Relaxed surfaces of ZnRu3 (C2/m)

Miller indices refer to the conventional cell with roughly a = 9.8 Å, b = 2.7 Å, c = 16.5 Å, beta = 92.8°. A slab's termination, or an adsorbate's site, needn't be the most stable one. Unless it was free, the lattice is the bulk crystal's, which may come from another functional.

A (001) slab (12 Ru and 4 Zn atoms), relaxed in RPBE:
16
Lattice="2.744 0 0 -1.372 4.9744 0 0 0 29.1694" pbc="T T F"
Zn 1.372 2.598 7.225
Zn 0 0.296 7.569
Ru 0 3.681 9.295
Ru 1.372 1.408 9.638
Ru 1.372 4.817 11.295
Ru 0 2.509 11.648
Ru 1.372 1.009 13.385
Ru 1.372 3.691 13.727
Ru 0 2.165 15.443
Ru 0 4.847 15.784
Ru 1.372 3.347 17.521
Ru 0 1.039 17.874
Ru 0 4.448 19.531
Ru 1.372 2.176 19.874
Zn 0 0.586 21.6
Zn 0 3.259 21.945

A (001) slab with CO added as an adsorbate (1 C, 1 O, 24 Ru and 8 Zn atoms), relaxed in RPBE with the first 24 atoms held:
34
Lattice="1.372 4.9744 0 -5.488 0 0 0 0 29.1694" pbc="T T F"
Zn -4.116 2.598 5.975
Zn -1.372 2.598 5.975
Zn -2.744 0.296 6.319
Zn 0 0.296 6.319
Ru -2.744 3.681 8.045
Ru 0 3.681 8.045
Ru -4.116 1.408 8.388
Ru -1.372 1.408 8.388
Ru -4.116 4.817 10.045
Ru -1.372 4.817 10.045
Ru -2.744 2.509 10.398
Ru 0 2.509 10.398
Ru -4.116 1.009 12.135
Ru -1.372 1.009 12.135
Ru -4.116 3.691 12.477
Ru -1.372 3.691 12.477
Ru -2.744 2.165 14.193
Ru 0 2.165 14.193
Ru -2.744 4.847 14.534
Ru 0 4.847 14.534
Ru -4.116 3.347 16.271
Ru -1.372 3.347 16.271
Ru -2.744 1.039 16.624
Ru 0 1.039 16.624
Ru -2.742 4.446 18.266
Ru -0.004 4.443 18.312
Ru -4.115 2.183 18.616
Ru -1.369 2.178 18.622
Zn -2.757 0.62 20.322
Zn 0.017 0.579 20.296
Zn -0.003 3.226 20.716
Zn -2.733 3.279 20.652
C 0.01 3.177 22.734
O 0.01 3.18 23.887

A (001) slab with CO added as an adsorbate (1 C, 1 O, 24 Ru and 8 Zn atoms), relaxed in RPBE with the first 24 atoms held:
34
Lattice="1.372 4.9744 0 -5.488 0 0 0 0 29.1694" pbc="T T F"
Zn -4.116 2.598 5.975
Zn -1.372 2.598 5.975
Zn -2.744 0.296 6.319
Zn 0 0.296 6.319
Ru -2.744 3.681 8.045
Ru 0 3.681 8.045
Ru -4.116 1.408 8.388
Ru -1.372 1.408 8.388
Ru -4.116 4.817 10.045
Ru -1.372 4.817 10.045
Ru -2.744 2.509 10.398
Ru 0 2.509 10.398
Ru -4.116 1.009 12.135
Ru -1.372 1.009 12.135
Ru -4.116 3.691 12.477
Ru -1.372 3.691 12.477
Ru -2.744 2.165 14.193
Ru 0 2.165 14.193
Ru -2.744 4.847 14.534
Ru 0 4.847 14.534
Ru -4.116 3.347 16.271
Ru -1.372 3.347 16.271
Ru -2.744 1.039 16.624
Ru 0 1.039 16.624
Ru -2.745 4.452 18.283
Ru -0.001 4.452 18.283
Ru -4.115 2.177 18.623
Ru -1.371 2.177 18.623
Zn -2.744 0.586 20.35
Zn 0 0.586 20.35
Zn -2.743 3.26 20.694
Zn 0.001 3.26 20.694
C 0.301 1.632 25.37
O -0.12 2.565 25.872

A (001) slab with CO added as an adsorbate (1 C, 1 O, 24 Ru and 8 Zn atoms), relaxed in RPBE with the first 24 atoms held:
34
Lattice="1.372 4.9744 0 -5.488 0 0 0 0 29.1694" pbc="T T F"
Zn -4.116 2.598 5.975
Zn -1.372 2.598 5.975
Zn -2.744 0.296 6.319
Zn 0 0.296 6.319
Ru -2.744 3.681 8.045
Ru 0 3.681 8.045
Ru -4.116 1.408 8.388
Ru -1.372 1.408 8.388
Ru -4.116 4.817 10.045
Ru -1.372 4.817 10.045
Ru -2.744 2.509 10.398
Ru 0 2.509 10.398
Ru -4.116 1.009 12.135
Ru -1.372 1.009 12.135
Ru -4.116 3.691 12.477
Ru -1.372 3.691 12.477
Ru -2.744 2.165 14.193
Ru 0 2.165 14.193
Ru -2.744 4.847 14.534
Ru 0 4.847 14.534
Ru -4.116 3.347 16.271
Ru -1.372 3.347 16.271
Ru -2.744 1.039 16.624
Ru 0 1.039 16.624
Ru -2.743 4.447 18.305
Ru -0.003 4.444 18.301
Ru -4.122 2.184 18.612
Ru -1.363 2.198 18.597
Zn -0.007 0.612 20.307
Zn -2.736 0.654 20.255
Zn -2.793 3.276 20.728
Zn 0.048 3.259 20.737
C -1.407 3.294 22.383
O -1.394 3.26 23.554
